Relaxed structures from a DFT study of a free-standing (01-11) film of 6 cation layers cut from hexagonal (P-3m1) La2O3; indexed on a 3.9 × 3.9 × 6.1 Å cell, 2×1 cell, with 3 HCl taken up on each face per 55 Å² cell

They can include metastable forms, forms that only their symmetry keeps from distorting, and reference structures, such as a clean host or a free molecule. Many lattices were held, and may come from another functional. Learned potentials proposed many of the starting structures, and made any amorphous part.

A film (6 Cl, 6 H, 24 La and 36 O atoms), relaxed in r2SCAN+rVV10:
72
Lattice="7.8549 0 0 1.9637 6.9654 0 0 0 33.8" pbc="T T F"
H 2.164 5.745 6.987
Cl 7.843 3.116 7.055
Cl 4.393 3.308 7.225
H 1.845 4.243 7.193
Cl 5.79 0.06 7.591
O 2.097 5.063 7.664
O 1.924 0.09 8.681
H 5.811 3.096 8.729
La 3.732 1.266 9.17
La 7.957 1.254 9.227
La 7.953 4.828 9.525
La 3.867 4.964 9.617
O 5.999 3.01 9.693
O 1.904 2.984 9.784
O 6.02 5.996 10.2
O 1.834 6.053 10.337
O 3.942 1.619 11.47
O 7.838 1.621 11.551
La 1.961 2.783 12.189
La 5.891 2.78 12.211
O 3.945 4.698 12.193
O 7.834 4.623 12.373
La 5.912 6.459 12.555
La 1.955 6.481 12.671
O 1.989 0.601 13.373
O 5.871 0.619 13.384
O 1.987 3.389 14.486
O 5.864 3.37 14.47
La 3.929 4.51 15.213
La 7.85 4.492 15.151
O 1.97 6.318 15.461
O 5.887 6.308 15.51
La 1.978 1.217 15.657
La 5.877 1.209 15.676
O 3.925 2.365 16.346
O 7.856 2.355 16.302
O 3.926 4.973 17.5
O 7.858 4.963 17.457
La 1.95 6.111 18.146
La 5.906 6.119 18.126
O 1.957 1.01 18.341
O 5.896 1.02 18.292
La 7.853 2.818 18.59
La 3.932 2.836 18.651
O 1.941 3.939 19.317
O 5.918 3.959 19.332
O 1.938 6.727 20.429
O 5.912 6.709 20.418
La 1.972 0.847 21.132
La 5.87 0.87 21.247
O 3.948 2.704 21.431
O 7.837 2.631 21.61
La 1.966 4.546 21.614
La 5.891 4.548 21.591
O 3.945 5.708 22.251
O 7.84 5.709 22.333
O 2.092 1.276 23.465
O 5.763 1.331 23.602
O 2.024 4.346 24.018
O 5.784 4.317 24.109
La 7.915 2.365 24.186
La 3.829 2.5 24.276
La 3.825 6.074 24.575
La 8.05 6.063 24.633
O 7.895 0.274 25.123
H 5.971 4.233 25.074
O 1.83 2.267 26.137
Cl 4.027 0.304 26.211
H 2.083 3.086 26.609
Cl 7.39 4.024 26.578
Cl 3.942 4.21 26.746
H 1.76 1.585 26.813

A film (6 Cl, 6 H, 24 La and 36 O atoms), relaxed in r2SCAN+rVV10:
72
Lattice="7.8549 0 0 1.9637 6.9654 0 0 0 33.9" pbc="T T F"
H 5.627 5.681 7.022
Cl 3.708 3.178 7.172
Cl 8.131 3.257 7.208
H 6.231 4.265 7.236
Cl 1.857 0.059 7.636
O 5.964 5.082 7.699
O 5.878 0.112 8.761
H 1.947 3.093 8.752
La 7.685 1.276 9.25
La 4.048 1.257 9.256
La 4.036 4.812 9.595
O 1.981 3.015 9.729
La 7.801 4.983 9.657
O 5.832 2.986 9.842
O 2.098 5.993 10.268
O 5.773 6.061 10.373
O 3.9 1.63 11.581
O 7.866 1.619 11.55
La 5.881 2.783 12.243
O 7.868 4.701 12.24
La 1.96 2.787 12.256
O 3.921 4.63 12.411
La 1.984 6.46 12.618
La 5.876 6.485 12.707
O 1.948 0.627 13.435
O 5.904 0.598 13.427
O 1.943 3.379 14.51
O 5.908 3.397 14.541
La 3.92 4.499 15.222
La 7.859 4.521 15.242
O 5.885 6.331 15.52
O 1.967 6.308 15.56
La 1.959 1.213 15.721
La 5.894 1.229 15.713
O 3.918 2.369 16.366
O 7.861 2.371 16.379
O 3.934 4.975 17.536
O 7.845 4.973 17.523
La 1.958 6.115 18.189
La 5.893 6.131 18.181
O 5.884 1.037 18.341
O 1.966 1.013 18.381
La 3.932 2.845 18.68
La 7.848 2.823 18.66
O 1.944 3.947 19.361
O 5.909 3.965 19.392
O 1.948 6.747 20.475
O 5.903 6.718 20.466
La 1.975 0.86 21.196
La 5.868 0.885 21.284
O 3.931 2.715 21.493
La 5.891 4.558 21.645
O 7.839 2.644 21.662
La 1.969 4.562 21.659
O 3.951 5.715 22.321
O 7.84 5.727 22.352
O 2.079 1.284 23.529
O 5.755 1.351 23.635
O 2.019 4.36 24.061
La 7.906 2.362 24.246
O 5.871 4.33 24.171
La 3.817 2.533 24.306
La 3.804 6.088 24.646
La 8.022 6.069 24.653
O 7.866 0.268 25.142
H 5.906 4.252 25.148
O 1.889 2.265 26.202
Cl 4.031 0.322 26.265
H 1.624 3.083 26.665
Cl 7.575 4.088 26.694
Cl 4.145 4.168 26.73
H 2.224 1.664 26.878

A film (6 Cl, 6 H, 24 La and 36 O atoms), relaxed in r2SCAN+rVV10:
72
Lattice="7.8549 0 0 1.9637 6.9654 0 0 0 33.8" pbc="T T F"
H 5.613 5.679 6.977
Cl 3.689 3.179 7.129
Cl 8.113 3.254 7.164
H 6.22 4.264 7.193
Cl 1.845 0.06 7.592
O 5.949 5.08 7.656
O 5.862 0.11 8.722
H 1.931 3.092 8.709
La 4.033 1.257 9.213
La 7.671 1.274 9.207
La 4.02 4.811 9.549
La 7.782 4.98 9.617
O 1.965 3.013 9.687
O 5.819 2.987 9.8
O 2.084 5.99 10.225
O 5.755 6.061 10.33
O 3.885 1.629 11.538
O 7.852 1.615 11.508
La 1.946 2.784 12.214
La 5.867 2.78 12.202
O 7.85 4.697 12.192
O 3.906 4.627 12.374
La 1.97 6.457 12.575
La 5.861 6.482 12.664
O 1.934 0.624 13.393
O 5.889 0.593 13.384
O 1.927 3.373 14.468
O 5.894 3.389 14.501
La 3.905 4.491 15.179
La 7.845 4.514 15.202
O 1.953 6.302 15.52
O 5.871 6.322 15.478
La 1.944 1.205 15.678
La 5.881 1.221 15.672
O 3.902 2.359 16.324
O 7.849 2.363 16.338
O 3.92 4.966 17.494
O 7.833 4.963 17.482
La 1.945 6.103 18.15
La 5.881 6.121 18.138
O 1.952 0.996 18.349
O 5.872 1.029 18.295
La 3.923 2.835 18.639
La 7.833 2.812 18.62
O 1.933 3.932 19.322
O 5.896 3.957 19.345
O 1.926 6.728 20.437
O 5.897 6.703 20.426
La 1.962 0.845 21.141
La 5.854 0.865 21.255
O 3.933 2.695 21.451
O 7.824 2.632 21.608
La 1.954 4.544 21.62
La 5.877 4.543 21.602
O 3.931 5.704 22.26
O 7.826 5.705 22.339
O 2.076 1.27 23.474
O 5.753 1.327 23.608
O 2.01 4.34 24.025
O 5.772 4.313 24.119
La 7.902 2.359 24.196
La 3.815 2.495 24.279
La 3.811 6.069 24.584
La 8.038 6.057 24.64
O 7.881 0.269 25.134
H 5.956 4.228 25.084
O 1.818 2.26 26.145
Cl 4.015 0.297 26.216
H 2.072 3.078 26.617
Cl 7.379 4.017 26.587
H 1.743 1.579 26.823
Cl 3.931 4.201 26.752
